Relaxed structures: Fm-3m Th(111) on P63mc AlN(0001)A

3 cells of Th(111) on 4 of AlN(0001)A, with [11-2] along [11-20]; the film is strained by +0.9% and +0.9% in the plane and +0.8% along its normal. The learned potential PET-MAD placed the film on the substrate, for up to three pairs of terminations. DFT then relaxed up to 6 Å on each side of the interface, with the rest of the substrate held and the rest of the film rigid, and the same atoms of each slab alone.

The interface (Al36N36Th12), relaxed in r2SCAN+rVV10:
84
Lattice="6.2031 0 0 -3.1016 5.3721 0 0 0 46.08" pbc="T T F"
Al 4.652 2.683 6.837
N 4.652 1.018 7.678
N -0.111 3.517 7.681
N 3.21 3.516 7.681
N 1.548 0.893 7.923
Al 1.549 4.474 8.08
Al 0.085 1.739 8.439
Al 3.015 1.738 8.438
Al -1.552 4.575 8.438
N 1.549 4.475 10.096
N -0.009 1.795 10.302
N 3.11 1.794 10.302
N -1.552 4.465 10.302
Al 4.651 0.88 10.838
Al 0.01 3.589 10.838
Al 3.088 3.586 10.836
Al 1.55 0.893 10.855
N 1.551 0.895 12.732
N 4.652 0.895 12.732
N 0 3.581 12.732
N 3.102 3.581 12.732
Al 0 1.791 13.32
Al 3.102 1.791 13.32
Al -1.551 4.477 13.32
Al 1.551 4.477 13.32
N 0 1.791 15.218
N 3.102 1.791 15.218
N -1.551 4.477 15.218
N 1.551 4.477 15.218
Al 1.551 0.895 15.806
Al 4.652 0.895 15.806
Al 0 3.581 15.806
Al 3.102 3.581 15.806
N 1.551 0.895 17.704
N 4.652 0.895 17.704
N 0 3.581 17.704
N 3.102 3.581 17.704
Al 0 1.791 18.292
Al 3.102 1.791 18.292
Al -1.551 4.477 18.292
Al 1.551 4.477 18.292
N 0 1.791 20.19
N 3.102 1.791 20.19
N -1.551 4.477 20.19
N 1.551 4.477 20.19
Al 1.551 0.895 20.778
Al 4.652 0.895 20.778
Al 0 3.581 20.778
Al 3.102 3.581 20.778
N 1.551 0.895 22.676
N 4.652 0.895 22.676
N 0 3.581 22.676
N 3.102 3.581 22.676
Al -0.004 1.793 23.264
Al 3.105 1.793 23.264
Al -1.551 4.473 23.265
Al 1.551 4.477 23.264
N -0.007 1.795 25.164
N 3.107 1.794 25.165
N -1.55 4.471 25.165
N 1.55 4.476 25.156
Al 1.55 0.896 25.703
Al 4.651 0.881 25.768
Al 0.011 3.588 25.77
Al 3.09 3.589 25.768
N 1.551 0.898 27.591
N 4.651 0.905 27.665
N -0.01 3.575 27.667
N 3.113 3.577 27.663
Al 0.013 1.78 28.205
Al 3.087 1.785 28.206
Al -1.55 4.497 28.207
Th 1.55 4.479 29.202
Th 1.537 0.899 30.992
Th -1.537 2.682 31.004
Th 3.632 0.8 33.718
Th 0.511 2.682 33.729
Th 3.54 4.406 33.695
Th 5.693 0.88 36.581
Th 2.592 2.671 36.581
Th -0.51 4.461 36.581
Th 1.558 0.895 39.342
Th -1.544 2.686 39.342
Th 1.558 4.476 39.342

The strained slab of Fm-3m Th(111) alone (Th12), relaxed in r2SCAN+rVV10:
12
Lattice="6.2031 0 0 -3.1016 5.3721 0 0 0 21.6" pbc="T T F"
Th 1.688 0.687 6.601
Th -1.41 2.485 6.602
Th 1.693 4.268 6.596
Th 3.767 0.69 9.421
Th 0.668 2.484 9.43
Th -2.439 4.275 9.429
Th -0.367 0.717 12.264
Th 2.734 2.508 12.264
Th -0.367 4.298 12.264
Th 1.701 0.732 15.025
Th -1.401 2.523 15.025
Th 1.701 4.314 15.025

The interface (Al36N36Th12), relaxed in r2SCAN+rVV10:
84
Lattice="6.2031 0 0 -3.1016 5.3721 0 0 0 46.08" pbc="T T F"
N 1.55 0.866 7.106
N -0.026 3.592 7.105
N 3.122 3.594 7.102
Al 0.213 1.912 7.639
Al 2.885 1.915 7.638
Al 1.548 4.227 7.638
Al -1.552 4.475 7.552
N -0.023 1.776 9.493
N 3.123 1.777 9.492
N -1.551 4.476 9.521
N 1.55 4.501 9.492
Al 1.55 0.866 10.067
Al 4.651 0.894 10.093
Al -0.026 3.595 10.067
Al 3.126 3.595 10.067
N 1.551 0.895 11.964
N 4.652 0.895 11.964
N 0 3.581 11.964
N 3.102 3.581 11.964
Al 0 1.791 12.552
Al 3.102 1.791 12.552
Al -1.551 4.477 12.552
Al 1.551 4.477 12.552
N 0 1.791 14.45
N 3.102 1.791 14.45
N -1.551 4.477 14.45
N 1.551 4.477 14.45
Al 1.551 0.895 15.038
Al 4.652 0.895 15.038
Al 0 3.581 15.038
Al 3.102 3.581 15.038
N 1.551 0.895 16.936
N 4.652 0.895 16.936
N 0 3.581 16.936
N 3.102 3.581 16.936
Al 0 1.791 17.524
Al 3.102 1.791 17.524
Al -1.551 4.477 17.524
Al 1.551 4.477 17.524
N 0 1.791 19.422
N 3.102 1.791 19.422
N -1.551 4.477 19.422
N 1.551 4.477 19.422
Al 1.551 0.895 20.01
Al 4.652 0.895 20.01
Al 0 3.581 20.01
Al 3.102 3.581 20.01
N 1.551 0.895 21.907
N 4.652 0.895 21.907
N 0 3.581 21.907
N 3.102 3.581 21.907
Al 0 1.791 22.496
Al 3.102 1.791 22.496
Al -1.551 4.477 22.496
Al 1.551 4.477 22.496
N 0 1.79 24.397
N 3.108 1.787 24.399
N -1.551 4.484 24.399
N 1.544 4.472 24.399
Al 1.552 0.904 24.985
Al 4.66 0.889 24.983
Al -0.01 3.577 24.985
Al 3.102 3.581 24.963
N 1.556 0.924 26.896
N 4.675 0.876 26.893
N -0.029 3.571 26.896
N 3.102 3.58 26.858
Al -0.001 1.79 27.534
Al 3.142 1.79 27.476
Al 1.532 4.442 27.465
Al -1.573 4.511 27.479
N -0.006 1.786 29.417
Th 5.15 0.027 30.526
Th 2.032 1.753 30.53
Th -1.018 3.557 30.539
Th 1.006 0.005 33.402
Th 4.137 1.78 33.407
Th 1.007 3.551 33.413
Th -0.022 1.772 36.271
Th 3.079 3.563 36.271
Th -0.022 5.353 36.271
Th 2.046 1.787 39.032
Th -1.056 3.578 39.032
Th 2.046 5.369 39.032
